Relaxed point defects in As3In4Te2Rb (P-4m2)

Each is one defect in a periodic cell, named by the atoms that it adds and removes. Nearby atoms may have rearranged, and its site needn't be the most stable one. Unless it was free, the lattice is the bulk crystal's, which may come from another functional.

One interstitial As atom (As16In20Rb5Te10, charge -1), loosely relaxed in r2SCAN:
51
Lattice="-4.3651 -8.7302 0 -8.7302 4.3651 0 4.3651 0 -16.9591" pbc="T T T"
In -6.652 -4.36 -15.546
In -2.282 -4.377 -15.469
In -2.325 -0.035 -15.514
In 2.069 -0.007 -15.471
In -6.676 0.034 -15.45
As -6.806 -2.205 -14.063
As -2.375 2.173 -14.08
As -2.402 -6.551 -13.971
As -2.396 -2.192 -13.995
As 1.937 -2.145 -13.955
In -4.644 -6.468 -12.468
In -4.658 -2.269 -12.521
In -4.544 2.167 -12.541
In -0.261 -6.46 -12.404
In -0.326 -2.26 -12.312
Te -7.603 -0.027 -11.042
As -4.862 -4.347 -10.888
Te -3.982 -0.03 -10.842
Te -8.737 -4.369 -10.737
Te -2.193 -4.313 -10.725
Te 0.091 0.031 -10.71
Rb -6.524 -6.54 -8.564
Rb -6.523 -2.228 -8.477
Rb -6.531 2.215 -8.533
Rb -2.192 -6.735 -8.312
Rb -2.205 -1.984 -8.259
Te -8.775 -4.413 -6.273
Te -4.429 -4.386 -6.317
Te -8.792 -0.011 -6.342
Te -4.456 0.029 -6.291
Te -0.063 -0.009 -6.244
In -2.24 -4.377 -4.559
In -10.961 -4.386 -4.502
In -6.591 -4.374 -4.523
In -6.645 0.003 -4.54
In -2.274 0.009 -4.517
As -6.654 -2.18 -3.05
As -2.294 -2.197 -3.06
As -6.639 -6.549 -3.024
As -11.005 -2.184 -3.045
As -6.652 2.166 -3.019
In -4.458 -6.542 -1.522
In -8.837 -2.185 -1.53
In -4.478 -2.186 -1.54
In -8.856 2.181 -1.535
In -4.465 2.161 -1.521
As -8.814 -4.376 -0.061
As -0.128 -0.001 -0.062
As -4.475 -4.357 -0.042
As -8.877 -0.001 -0.049
As -4.48 -0.018 -0.04

One interstitial As atom (As16In20Rb5Te10, charge -3), relaxed in r2SCAN:
51
Lattice="-4.3651 -8.7302 0 -8.7302 4.3651 0 4.3651 0 -16.9591" pbc="T T T"
As -4.358 -4.362 -16.89
As -4.432 -0.075 -16.948
In -2.197 -0.014 -15.471
In -2.042 -4.519 -15.421
In -6.602 -4.155 -15.352
In -6.644 -0.21 -15.369
In 2.236 0.185 -15.395
As 0.085 -6.362 -15.249
As 2.196 -2.198 -14.076
As -1.975 -2.229 -13.979
As -2.35 2.207 -13.992
As -2.556 -6.55 -13.633
As -6.009 -2.242 -13.565
In -8.63 -2.187 -12.61
In 0.154 -2.162 -12.473
In -4.472 2.089 -12.484
In -4.721 -6.582 -12.276
In -3.895 -2.329 -12.186
Te -8.719 -4.398 -10.761
Te 0.036 -4.382 -10.737
Te -0.076 -0.111 -10.553
Te -4.274 0.026 -10.568
Te -4.304 -4.476 -10.364
Rb -2.087 -6.665 -8.602
Rb -6.573 -2.194 -8.624
Rb -6.538 2.159 -8.559
Rb -2.221 2.195 -8.456
Rb -2.192 -2.223 -8.425
Te -8.802 -0.027 -6.41
Te -4.373 -0.022 -6.369
Te 0.041 0.031 -6.355
Te -8.747 -4.384 -6.274
Te -4.416 -4.419 -6.306
In -2.217 -4.421 -4.558
In -6.605 0.039 -4.648
In -2.162 0.084 -4.597
In -10.941 -4.351 -4.49
In -6.552 -4.352 -4.486
As -2.177 -2.154 -3.217
As -6.602 -2.093 -3.12
As -6.603 2.151 -3.067
As -6.566 -6.536 -2.997
As -10.926 -2.183 -2.982
In -4.354 -1.944 -1.735
In -8.825 2.065 -1.571
In -8.703 -2.23 -1.484
In -4.433 2.252 -1.508
In -4.383 -6.467 -1.39
As -4.386 -4.042 -0.281
As -8.733 4.227 -0.128
As -4.346 0.081 -0.028

One interstitial As atom (As16In20Rb5Te10, charge -2, atomic moments summing to 0.6 μB), loosely relaxed in r2SCAN:
51
Lattice="-4.3651 -8.7302 0 -8.7302 4.3651 0 4.3651 0 -16.9591" pbc="T T T"
In -2.11 -4.42 -15.463
In -2.218 -0.027 -15.452
In -6.502 -4.26 -15.376
In -6.502 -0.049 -15.385
In 2.167 0.146 -15.416
As 0.302 -6.126 -15.133
As 2.199 -2.149 -14.011
As -2.333 2.178 -13.981
As -2.059 -2.221 -13.944
As -2.395 -6.521 -13.739
As -5.947 -2.275 -13.713
In 0.101 -2.193 -12.469
In -8.518 -2.129 -12.528
In -4.606 -6.604 -12.385
In -4.44 2.124 -12.445
In -3.963 -2.391 -12.111
Te -8.678 -4.365 -10.744
Te 0.053 -4.366 -10.682
Te -0.043 -0.087 -10.612
Te -4.303 0.002 -10.586
Te -4.289 -4.562 -10.38
Rb -2.095 -6.679 -8.529
Rb -6.553 -2.225 -8.549
Rb -2.192 -2.203 -8.45
Rb -6.539 2.17 -8.548
Rb -2.224 2.15 -8.446
Te -8.82 -0.016 -6.403
Te -8.765 -4.408 -6.298
Te -4.411 -4.42 -6.296
Te -4.416 -0.041 -6.346
Te 0.004 -0.016 -6.346
In -6.647 0.048 -4.629
In -2.201 0.002 -4.593
In -10.951 -4.38 -4.518
In -6.576 -4.384 -4.517
In -2.217 -4.399 -4.548
As -6.674 -2.12 -3.152
As -2.223 -2.178 -3.118
As -6.599 -6.583 -3.048
As -10.953 -2.198 -3.028
As -6.635 2.163 -3.042
In -4.476 -2.006 -1.722
In -4.418 -6.469 -1.501
In -8.766 -2.216 -1.515
In -8.832 2.194 -1.504
In -4.432 2.195 -1.539
As -4.41 -4.137 -0.257
As -4.364 -8.72 -0.017
As -8.723 -4.384 -0.012
As -8.756 -0.03 -0.041
As -4.389 0.03 -0.031

One interstitial In atom (As15In21Rb5Te10, charge +3), relaxed in r2SCAN:
51
Lattice="-4.3651 -8.7302 0 -8.7302 4.3651 0 4.3651 0 -16.9591" pbc="T T T"
In -6.566 -4.354 -15.584
In -2.218 -4.281 -15.573
In 2.197 -0.072 -15.57
In -6.597 0.024 -15.572
In -2.159 -0.001 -15.58
As -2.2 -6.541 -14.186
As 2.059 -2.225 -14.008
As -2.096 -2.118 -14.019
As -6.569 -2.216 -13.886
As -2.212 2.235 -13.891
In -4.216 -6.772 -12.577
In -0.194 -6.322 -12.561
In -4.218 -1.958 -12.555
In -4.55 1.974 -12.542
In -0.024 -2.174 -12.383
In -6.551 -4.358 -12.079
Te -4.089 -4.368 -10.839
Te -9.003 -4.349 -10.824
Te -0.149 -4.354 -10.619
Te -4.37 0.004 -10.604
Te 0.135 0.005 -10.62
Rb -6.602 -2.184 -8.313
Rb -2.178 -2.15 -8.264
Rb -6.574 2.109 -8.263
Rb -2.159 2.143 -8.303
Rb -2.193 -6.564 -8.175
Te -8.742 -4.415 -6.279
Te -4.39 -4.358 -6.285
Te -4.377 -0.042 -6.269
Te -8.743 -0.034 -6.24
Te -0.013 -0.028 -6.245
In -10.914 -4.377 -4.51
In -6.561 -4.365 -4.529
In -2.214 -4.355 -4.52
In -6.547 -0.016 -4.511
In -2.202 -0.004 -4.514
As -6.556 -6.546 -3.04
As -10.93 -2.178 -3.039
As -6.561 -2.196 -3.021
As -2.195 -2.182 -3.02
As -6.545 2.167 -3.026
In -4.382 -6.566 -1.575
In -8.752 -2.159 -1.571
In -4.376 -2.181 -1.556
In -8.73 2.162 -1.572
In -4.361 2.207 -1.567
As -4.398 -4.387 -0.065
As -8.751 -4.334 -0.063
As -4.355 0.026 -0.063
As -0.008 -0.024 -0.07
As -8.745 0.003 -0.015

One interstitial In atom (As15In21Rb5Te10, charge +1), relaxed in r2SCAN:
51
Lattice="-4.3651 -8.7302 0 -8.7302 4.3651 0 4.3651 0 -16.9591" pbc="T T T"
As -4.406 -4.344 -16.932
As -4.353 0.054 -16.893
As -0.028 0.077 -16.941
In -2.203 -4.237 -15.505
In -6.593 -0.007 -15.515
In 2.189 0.043 -15.538
In -6.564 -4.347 -15.395
In -2.172 0.105 -15.382
As -2.046 -6.468 -14.105
As 1.999 -2.158 -14.086
As -6.545 -2.135 -13.956
As -2.184 -2.104 -13.953
As -2.195 2.256 -13.792
In -4.109 -6.534 -12.573
In -4.645 2.19 -12.584
In -8.707 -2.058 -12.469
In -4.363 -2.077 -12.501
In -0.046 -2.162 -12.411
Te -9.017 -4.285 -10.811
Te -4.134 -4.279 -10.782
Te -4.458 0.071 -10.704
Te 0.053 0.063 -10.718
In -6.568 -6.226 -10.594
Te 0.037 -4.319 -10.627
Rb -6.576 -2.292 -8.557
Rb -2.159 -2.089 -8.471
Rb -2.267 -6.508 -8.339
Rb -6.492 2.161 -8.342
Rb -6.585 -6.619 -7.372
Te -8.755 -0.011 -6.26
Te -4.346 -4.282 -6.194
Te -8.775 -4.236 -6.177
Te -4.444 -0.175 -6.172
Te 0.03 -0.137 -6.152
In -2.162 -4.339 -4.461
In -6.624 0.021 -4.453
In -10.914 -4.325 -4.391
In -6.55 -4.253 -4.434
In -2.211 -0.078 -4.431
As -6.569 -6.53 -3.045
As -6.547 2.198 -2.965
As -2.179 -2.197 -2.909
As -10.921 -2.131 -2.942
As -6.591 -2.122 -2.91
In -4.41 -6.519 -1.519
In -4.384 -2.12 -1.462
In -8.707 2.206 -1.46
In -4.354 2.227 -1.507
In -8.765 -2.137 -1.417
As -13.068 -4.333 0
As -4.405 -4.334 -0.037

One interstitial In atom (As15In21Rb5Te10, charge +2, atomic moments summing to 0.6 μB), relaxed in r2SCAN:
51
Lattice="-4.3651 -8.7302 0 -8.7302 4.3651 0 4.3651 0 -16.9591" pbc="T T T"
In -2.219 -4.304 -15.569
In 2.195 -0.047 -15.568
In -6.561 -4.359 -15.546
In -6.593 -0.003 -15.535
In -2.167 0.017 -15.536
As -2.198 -6.539 -14.144
As 2.067 -2.202 -14.024
As -2.099 -2.146 -14.024
As -6.557 -2.206 -13.902
As -2.209 2.22 -13.902
In -4.235 -6.73 -12.545
In -0.162 -6.356 -12.538
In -4.216 -2.009 -12.534
In -4.546 2.022 -12.531
In -0.015 -2.174 -12.404
In -6.559 -4.358 -11.997
Te -4.012 -4.373 -10.762
Te -9.1 -4.344 -10.756
Te -0.049 -4.347 -10.627
Te -4.375 0.007 -10.618
Te 0.028 0 -10.625
Rb -6.583 -2.186 -8.366
Rb -2.176 -2.149 -8.318
Rb -6.575 2.12 -8.314
Rb -2.174 2.152 -8.349
Rb -2.201 -6.561 -8.228
Te -8.74 -4.405 -6.285
Te -4.389 -4.361 -6.297
Te -8.745 -0.033 -6.262
Te -4.376 -0.034 -6.284
Te -0.019 -0.023 -6.261
In -10.918 -4.378 -4.521
In -6.559 -4.365 -4.531
In -2.21 -4.358 -4.531
In -6.55 -0.015 -4.525
In -2.204 -0.009 -4.519
As -10.924 -2.181 -3.05
As -6.556 -6.55 -3.046
As -6.561 -2.191 -3.029
As -2.193 -2.188 -3.026
As -6.55 2.166 -3.037
In -4.376 -6.561 -1.573
In -8.75 -2.158 -1.562
In -4.377 -2.183 -1.55
In -8.73 2.161 -1.56
In -4.365 2.194 -1.564
As -4.394 -4.384 -0.066
As -8.759 -4.343 -0.069
As -4.363 0.016 -0.062
As 0.003 -0.018 -0.069
As -8.745 0.002 -0.015

Te in place of one Rb atom (As15In20Rb4Te11, charge +1), loosely relaxed in r2SCAN:
50
Lattice="-4.3651 -8.7302 0 -8.7302 4.3651 0 4.3651 0 -16.9591" pbc="T T T"
As 0.009 -8.686 -16.949
In -6.545 -4.278 -15.457
In -2.193 -4.26 -15.518
In 2.183 0.026 -15.489
In -6.541 0.061 -15.475
In -2.171 0.104 -15.514
As -2.206 -6.469 -14.046
As -2.16 -2.065 -14.01
As -6.542 -2.108 -13.917
As 2.188 -2.137 -13.937
As -2.17 2.266 -13.94
In -4.334 -6.588 -12.511
In -0.056 -6.374 -12.55
In -0.018 -2.117 -12.479
In -4.315 -1.971 -12.511
In -4.343 2.118 -12.477
Te -8.947 -4.251 -10.743
Te -0.342 -4.281 -10.72
Te -4.104 -4.245 -10.74
Te 0.251 0.04 -10.675
Te -4.363 0.071 -10.612
Te -6.549 -3.606 -9.504
Rb -2.218 -2.138 -8.262
Rb -6.602 1.888 -8.31
Rb -2.116 -6.579 -8.181
Rb -2.141 1.871 -8.161
Te -8.731 -4.445 -6.296
Te -4.356 -4.383 -6.286
Te -8.742 -0.108 -6.211
Te -4.38 -0.127 -6.188
Te 0.034 -0.113 -6.185
In -6.544 -4.305 -4.561
In -10.85 -4.362 -4.477
In -2.199 -4.316 -4.497
In -6.567 0.002 -4.471
In -2.191 0.039 -4.467
As -6.53 -6.476 -3.017
As -10.918 -2.152 -3.01
As -6.557 -2.176 -2.985
As -2.177 -2.146 -2.978
As -6.531 2.195 -2.98
In -4.359 -6.511 -1.515
In -8.746 -2.133 -1.52
In -4.365 -2.148 -1.515
In -8.72 2.232 -1.508
In -4.338 2.233 -1.517
As -8.75 -4.307 -0.008
As -4.354 -4.325 -0.002
As -4.353 0.047 -0.021
As -8.731 0.052 -0.006

Te in place of one Rb atom (As15In20Rb4Te11, charge +3), loosely relaxed in r2SCAN:
50
Lattice="-4.3651 -8.7302 0 -8.7302 4.3651 0 4.3651 0 -16.9591" pbc="T T T"
As -8.724 -4.369 -16.941
In -2.166 -0.062 -15.597
In -2.136 -4.37 -15.462
In -6.517 -4.341 -15.514
In -6.513 0.137 -15.512
In 2.195 0.001 -15.443
As -6.555 -2.084 -14.099
As -2.127 2.132 -14.138
As -2.163 -2.17 -14
As -2.128 -6.548 -13.94
As 2.213 -2.135 -13.885
In -4.385 -6.659 -12.602
In -4.402 -1.99 -12.64
In -4.21 2.119 -12.579
In -0.03 -2.195 -12.457
In -8.63 -2.012 -12.511
Te -4.968 -4.307 -10.913
Te -7.836 -4.329 -10.846
Te -0.472 -4.341 -10.685
Te -4.412 0.044 -10.744
Te 0.158 0.007 -10.721
Rb -6.649 1.917 -8.741
Rb -2.566 -6.544 -8.462
Rb -2.552 -2.048 -8.498
Rb -2.018 2.015 -8.403
Te -7.955 -2.222 -7.388
Te -4.365 -4.266 -6.315
Te 0.009 -0.341 -6.262
Te -8.664 -4.737 -6.242
Te -8.665 0.177 -6.193
Te -4.35 0.441 -6.167
In -2.297 -4.407 -4.477
In -2.143 0.001 -4.451
In -10.975 -4.435 -4.441
In -6.407 -4.431 -4.44
In -6.447 0.032 -4.367
As -10.871 -2.225 -3.033
As -6.531 -2.21 -3.033
As -2.166 -2.211 -3.025
As -6.443 -6.577 -2.944
As -6.495 2.192 -2.893
In -8.697 -2.192 -1.521
In -4.339 -2.189 -1.533
In -8.73 2.206 -1.495
In -4.276 2.192 -1.456
In -4.28 -6.549 -1.447
As -8.732 0.002 -0.068
As -8.675 -4.347 0.001
As -4.332 -4.335 -0.011
As -4.307 -0.025 -0.033

Te in place of one Rb atom (As15In20Rb4Te11, charge -1), loosely relaxed in r2SCAN:
50
Lattice="-4.3651 -8.7302 0 -8.7302 4.3651 0 4.3651 0 -16.9591" pbc="T T T"
As -8.693 -4.371 -16.936
In -6.548 -0.007 -15.508
In -2.176 0.007 -15.467
In 2.185 0.006 -15.468
In -6.506 -4.379 -15.44
In -2.167 -4.374 -15.446
As -6.544 -2.176 -13.98
As -2.206 -2.179 -13.974
As 2.127 -2.205 -14.025
As -2.162 2.164 -13.965
As -2.142 -6.559 -13.948
In -4.337 -6.559 -12.456
In -4.384 -2.175 -12.451
In -0.025 -2.231 -12.467
In -4.416 2.149 -12.545
In -8.69 -2.228 -12.412
Te -8.729 -4.481 -10.779
Te -4.38 -4.371 -10.728
Te 0.035 -4.379 -10.701
Te -4.382 0.01 -10.736
Te 0.029 -0.035 -10.709
Rb -2.117 -6.549 -8.565
Rb -6.451 -6.435 -8.609
Rb -2.328 -2.168 -8.544
Rb -6.587 1.979 -8.529
Te -7.255 -2.745 -7.913
Te -8.566 -4.519 -6.313
Te 0.034 0.013 -6.334
Te -4.308 0.058 -6.293
Te -4.266 -4.315 -6.235
Te -8.844 0.029 -6.192
In -6.554 0.01 -4.61
In -6.375 -4.353 -4.452
In -10.909 -4.205 -4.542
In -2.143 0.052 -4.541
In -2.201 -4.258 -4.412
As -6.504 2.246 -3.118
As -6.497 -6.542 -2.982
As -10.891 -2.113 -2.955
As -6.528 -2.131 -3.03
As -2.159 -2.077 -2.957
In -4.339 -6.558 -1.462
In -8.691 -2.17 -1.496
In -4.355 -2.128 -1.499
In -8.66 2.229 -1.541
In -4.366 2.209 -1.547
As -8.704 -4.363 -0.013
As -4.371 -4.341 -0.029
As -8.709 0.034 -0.038
As -4.366 0.047 -0.014

Te in place of one Rb atom (As15In20Rb4Te11, charge -3), relaxed in r2SCAN:
50
Lattice="-4.3651 -8.7302 0 -8.7302 4.3651 0 4.3651 0 -16.9591" pbc="T T T"
As 0.009 0.012 -16.947
In -6.529 -4.357 -15.496
In -6.569 0.031 -15.455
In -2.201 -0.02 -15.461
In -2.199 -4.334 -15.423
In 2.199 -0.027 -15.425
As -6.563 -2.182 -13.982
As -2.109 2.194 -14.019
As -2.121 -6.548 -13.944
As -2.21 -2.161 -13.931
As 2.093 -2.195 -13.933
In -4.346 2.155 -12.609
In -4.307 -6.557 -12.442
In -8.677 -2.223 -12.378
In -4.405 -2.152 -12.429
In -0.073 -2.422 -12.241
Te -8.723 -4.502 -10.787
Te -4.329 0.091 -10.777
Te -4.324 -4.376 -10.719
Te 0.017 0.015 -10.663
Te -8.311 -0.281 -10.375
Rb -2.324 -2.151 -8.586
Te -6.646 -2.014 -8.601
Rb -2.049 -6.604 -8.534
Rb -6.539 -6.31 -8.496
Rb -6.48 2.047 -8.396
Te -8.774 -4.283 -6.251
Te -4.376 -4.293 -6.296
Te -8.805 -0.049 -6.262
Te -4.313 -0.038 -6.281
Te -0.026 0 -6.289
In -6.551 -4.321 -4.559
In -6.56 -0.051 -4.604
In -10.926 -4.408 -4.516
In -2.215 -4.32 -4.522
In -2.204 0.056 -4.506
As -6.544 -6.49 -3.014
As -10.951 -2.181 -3.032
As -6.55 -2.17 -3.009
As -2.201 -2.14 -3.001
As -6.568 2.117 -3.037
In -4.371 -6.536 -1.5
In -8.763 -2.179 -1.539
In -4.365 -2.16 -1.495
In -8.743 2.169 -1.527
In -4.38 2.17 -1.531
As -8.716 -4.369 -0.039
As -4.389 -4.352 -0.002
As -8.758 -0.003 -0.022
As 0.002 -0.009 -0.024

Te in place of one Rb atom (As15In20Rb4Te11, charge +2, atomic moments summing to 0.6 μB), loosely relaxed in r2SCAN:
50
Lattice="-4.3651 -8.7302 0 -8.7302 4.3651 0 4.3651 0 -16.9591" pbc="T T T"
As -4.351 4.355 -16.949
In -6.524 -4.363 -15.48
In -2.143 -4.371 -15.464
In -6.518 0.04 -15.474
In -2.164 -0.013 -15.511
In 2.195 0.002 -15.448
As -2.147 -6.545 -13.955
As -6.562 -2.155 -14.014
As -2.185 -2.18 -13.997
As -2.164 2.167 -14.028
As 2.201 -2.168 -13.948
In -4.364 -6.561 -12.531
In -0.017 -2.22 -12.503
In -8.692 -2.14 -12.454
In -4.388 -2.112 -12.541
In -4.311 2.178 -12.497
Te -4.592 -4.33 -10.809
Te 0.019 -0.021 -10.767
Te -8.488 -4.357 -10.726
Te -0.2 -4.344 -10.69
Te -4.45 0.019 -10.747
Rb -6.559 2.098 -8.759
Rb -2.527 -6.543 -8.69
Rb -2.482 -2.084 -8.595
Rb -2.083 2.128 -8.563
Te -7.973 -2.195 -7.432
Te -4.331 -4.293 -6.342
Te 0.022 -0.273 -6.29
Te -8.645 -4.675 -6.229
Te -8.633 0.21 -6.213
Te -4.322 0.388 -6.208
In -10.976 -4.413 -4.452
In -6.366 -4.421 -4.455
In -2.273 -4.399 -4.495
In -2.133 0 -4.474
In -6.41 0.033 -4.391
As -6.445 -6.575 -2.962
As -10.856 -2.21 -3.031
As -6.509 -2.206 -3.033
As -2.156 -2.206 -3.028
As -6.497 2.194 -2.915
In -4.283 -6.557 -1.458
In -8.678 -2.192 -1.508
In -4.327 -2.189 -1.508
In -8.726 2.185 -1.481
In -4.279 2.191 -1.465
As -8.689 -4.356 0
As -4.329 -4.356 -0.009
As -8.719 -0.012 -0.031
As -4.328 -0.014 -0.017

Te in place of one Rb atom (As15In20Rb4Te11, charge -2, atomic moments summing to 0.6 μB), loosely relaxed in r2SCAN:
50
Lattice="-4.3651 -8.7302 0 -8.7302 4.3651 0 4.3651 0 -16.9591" pbc="T T T"
As 0.001 0.008 -16.952
In -6.522 -4.362 -15.482
In -6.556 0.007 -15.465
In 2.195 -0.009 -15.456
In -2.186 -4.354 -15.434
In -2.185 -0.025 -15.445
As -2.136 -6.56 -13.95
As -6.547 -2.186 -13.965
As 2.154 -2.189 -13.978
As -2.109 2.187 -14.006
As -2.201 -2.185 -13.924
In -4.33 2.18 -12.581
In -4.314 -6.573 -12.439
In -8.692 -2.254 -12.407
In 0.004 -2.315 -12.366
In -4.394 -2.176 -12.407
Te -8.691 -4.485 -10.757
Te -4.322 0.087 -10.787
Te -4.315 -4.4 -10.704
Te 0.031 -0.023 -10.674
Te 0.206 -4.536 -10.499
Te -6.805 -1.827 -8.72
Rb -2.039 -6.639 -8.472
Rb -6.518 -6.377 -8.481
Rb -2.339 -2.167 -8.536
Rb -6.504 2.038 -8.419
Te -4.362 -4.341 -6.274
Te -4.321 -0.052 -6.271
Te -0.016 -0.021 -6.275
Te -8.762 -4.366 -6.232
Te -8.813 -0.045 -6.243
In -6.562 -0.03 -4.594
In -10.929 -4.38 -4.502
In -6.541 -4.333 -4.539
In -2.205 -4.301 -4.494
In -2.202 0.052 -4.504
As -6.542 -6.505 -3.001
As -10.94 -2.169 -3.019
As -6.55 -2.166 -3.014
As -2.198 -2.132 -2.979
As -6.561 2.139 -3.032
In -4.365 -6.547 -1.499
In -8.748 -2.178 -1.534
In -4.372 -2.165 -1.497
In -8.732 2.17 -1.516
In -4.378 2.174 -1.524
As -8.712 -4.364 -0.031
As -4.379 -4.36 -0.005
As -8.736 -0.01 -0.01
As -8.717 4.354 -0.014

As in place of one Rb atom (As16In20Rb4Te10, charge +2), loosely relaxed in r2SCAN:
50
Lattice="-4.3651 -8.7302 0 -8.7302 4.3651 0 4.3651 0 -16.9591" pbc="T T T"
In -2.164 -0.059 -15.556
In -2.147 -4.361 -15.461
In -6.519 -4.344 -15.512
In 2.208 0.002 -15.455
In -6.498 0.136 -15.504
As -6.531 -2.089 -14.081
As -2.14 2.148 -14.088
As -2.154 -2.177 -13.96
As -2.112 -6.545 -13.933
As 2.234 -2.125 -13.878
In -4.37 -6.656 -12.579
In -4.394 -1.982 -12.583
In -8.614 -2.02 -12.495
In -4.214 2.165 -12.493
In 0.008 -2.195 -12.428
Te -4.94 -4.316 -10.892
Te -7.866 -4.261 -10.717
Te 0.16 0.009 -10.69
Te -4.429 0.062 -10.687
Te -0.326 -4.347 -10.648
Rb -2.665 -6.441 -8.492
Rb -2.429 -2.125 -8.532
Rb -6.603 1.966 -8.519
Rb -2.124 2.069 -8.271
As -8.135 -2.318 -7.689
Te -8.684 -4.442 -6.264
Te -4.398 -4.245 -6.302
Te -0.006 -0.219 -6.295
Te -8.681 -0.128 -6.291
Te -4.35 0.042 -6.274
In -10.99 -4.368 -4.497
In -6.463 -4.378 -4.453
In -2.278 -4.442 -4.53
In -6.46 -0.055 -4.485
In -2.186 -0.027 -4.51
As -2.132 -2.235 -3.056
As -6.492 -6.579 -3.003
As -10.903 -2.215 -3
As -6.523 -2.2 -2.979
As -6.492 2.167 -3.04
In -8.684 2.192 -1.554
In -4.339 -6.546 -1.467
In -8.714 -2.193 -1.507
In -4.303 -2.192 -1.535
In -4.32 2.174 -1.516
As -8.712 0.013 -0.061
As -8.687 -4.375 -0.012
As -4.333 -4.337 0.001
As -4.312 -0.016 -0.027
As -8.716 4.348 -0.01

As in place of one Rb atom (As16In20Rb4Te10, charge +4), loosely relaxed in r2SCAN:
50
Lattice="-4.3651 -8.7302 0 -8.7302 4.3651 0 4.3651 0 -16.9591" pbc="T T T"
In -6.497 -4.365 -15.502
In -2.123 -0.109 -15.52
In 2.241 0.009 -15.456
In -6.488 0.138 -15.509
In -2.131 -4.355 -15.448
As -6.5 -2.101 -14.12
As -2.121 2.118 -14.108
As -2.101 -6.541 -13.946
As -2.114 -2.204 -13.911
As 2.254 -2.125 -13.908
In -4.361 -6.656 -12.604
In -8.586 -2.029 -12.557
In -4.393 -1.993 -12.604
In -4.202 2.108 -12.548
In 0.077 -2.212 -12.413
Te -4.999 -4.321 -10.897
Te -7.86 -4.312 -10.833
Te -0.183 -4.397 -10.655
Te -4.467 0.047 -10.705
Te 0.277 0.034 -10.709
Rb -2.231 -2.087 -8.902
Rb -6.567 2.025 -8.579
Rb -2.644 -6.273 -8.538
Rb -2.241 1.965 -8.429
As -8.095 -2.245 -7.697
Te -0.017 -0.066 -6.365
Te -8.634 -4.404 -6.303
Te -8.649 -0.07 -6.318
Te -4.395 -3.591 -6.204
Te -4.373 -0.783 -6.159
In -10.974 -4.336 -4.566
In -2.143 -4.336 -4.441
In -2.042 -0.128 -4.437
In -6.59 -4.299 -4.342
In -6.599 -0.103 -4.347
As -6.488 -6.595 -3.07
As -6.417 2.202 -3.096
As -10.925 -2.196 -3.05
As -2.035 -2.23 -2.911
As -6.554 -2.198 -2.827
In -4.339 -6.55 -1.483
In -4.269 -2.189 -1.459
In -8.542 2.181 -1.48
In -4.28 2.174 -1.507
In -8.799 -2.191 -1.436
As -13.043 -4.369 -0.013
As -8.675 -4.39 -0.004
As -4.326 -4.362 -0.001
As -8.674 0.005 -0.019
As -4.286 -0.003 -0.016

As in place of one Rb atom (As16In20Rb4Te10, charge -2), loosely relaxed in r2SCAN:
50
Lattice="-4.3651 -8.7302 0 -8.7302 4.3651 0 4.3651 0 -16.9591" pbc="T T T"
As 0.056 -4.344 -16.912
As -4.328 0.01 -16.918
In 2.242 -0.055 -15.528
In -6.489 -4.321 -15.386
In -2.174 -4.165 -15.445
In -2.117 -0.114 -15.386
In -6.492 0.005 -15.36
As -2.333 -6.524 -14.188
As -2.206 2.178 -13.972
As 2.104 -2.15 -13.918
As -6.579 -2.187 -13.81
As -2.527 -2.154 -13.803
In -0.233 -6.395 -12.678
In -4.377 -6.582 -12.501
In -0.239 -2.209 -12.521
In -4.392 2.095 -12.481
In -5.617 -2.306 -11.275
Te -3.681 -4.366 -10.995
Te 0.277 -4.349 -10.801
Te -9.014 -4.242 -10.81
Te 0.091 -0.017 -10.721
Te -4.098 0.033 -10.626
As -7.224 -3.071 -9.359
Rb -6.242 -6.334 -8.66
Rb -2.127 -2.148 -8.479
Rb -6.427 1.989 -8.46
Rb -1.971 -6.442 -8.429
Te -8.704 -4.353 -6.297
Te -4.289 -4.281 -6.278
Te -4.27 -0.006 -6.257
Te 0.062 0.034 -6.286
Te -8.668 -0.011 -6.235
In -6.502 -4.33 -4.565
In -10.842 -4.382 -4.51
In -2.132 -4.334 -4.503
In -6.459 -0.027 -4.515
In -2.111 0.043 -4.5
As -6.502 -6.497 -3.004
As -10.901 -2.167 -3.015
As -6.522 -2.193 -2.989
As -2.118 -2.151 -2.992
As -6.507 2.162 -3.003
In -4.333 -6.51 -1.475
In -4.313 -2.187 -1.506
In -8.737 -2.144 -1.5
In -8.673 2.17 -1.477
In -4.329 2.205 -1.49
As -13.005 -4.354 -0.009
As -8.716 -4.326 -0.015
As -4.34 -0.003 -0.024

As in place of one Rb atom (As16In20Rb4Te10, charge +1, atomic moments summing to 0.6 μB), relaxed in r2SCAN:
50
Lattice="-4.3651 -8.7302 0 -8.7302 4.3651 0 4.3651 0 -16.9591" pbc="T T T"
In -6.528 -4.367 -15.476
In -2.151 -4.37 -15.456
In -6.519 0.027 -15.472
In -2.163 -0.013 -15.489
In 2.205 0 -15.453
As -2.133 -6.55 -13.951
As -6.549 -2.163 -13.998
As -2.18 -2.185 -13.976
As 2.206 -2.172 -13.952
As -2.169 2.173 -14.002
In -4.352 -6.557 -12.512
In 0.002 -2.227 -12.479
In -4.38 -2.132 -12.499
In -4.326 2.202 -12.46
In -8.681 -2.152 -12.429
Te -4.575 -4.349 -10.797
Te -0.104 -4.355 -10.667
Te -8.586 -4.341 -10.679
Te -4.426 0.022 -10.73
Te 0.014 -0.025 -10.75
Rb -2.549 -6.504 -8.684
Rb -2.407 -2.163 -8.623
Rb -6.544 2.082 -8.614
Rb -6.523 -6.535 -8.485
As -8.105 -2.216 -7.575
Te -4.353 -4.306 -6.328
Te 0.015 -0.154 -6.331
Te -4.329 0.078 -6.314
Te -8.66 -4.393 -6.235
Te -8.647 -0.025 -6.243
In -6.406 -4.368 -4.455
In -2.265 -4.423 -4.511
In -10.994 -4.348 -4.497
In -6.396 -0.022 -4.471
In -2.167 -0.009 -4.547
As -2.13 -2.206 -3.059
As -6.486 -6.577 -3.016
As -10.886 -2.201 -2.992
As -6.49 -2.188 -2.986
As -6.488 2.189 -3.027
In -4.336 -6.559 -1.471
In -8.684 -2.191 -1.499
In -4.287 -2.186 -1.504
In -8.689 2.175 -1.532
In -4.308 2.187 -1.507
As -8.696 -4.371 -0.008
As -4.336 -4.36 -0.007
As -8.71 -0.001 -0.03
As -4.327 -0.001 -0.018
As -8.712 4.34 -0.012
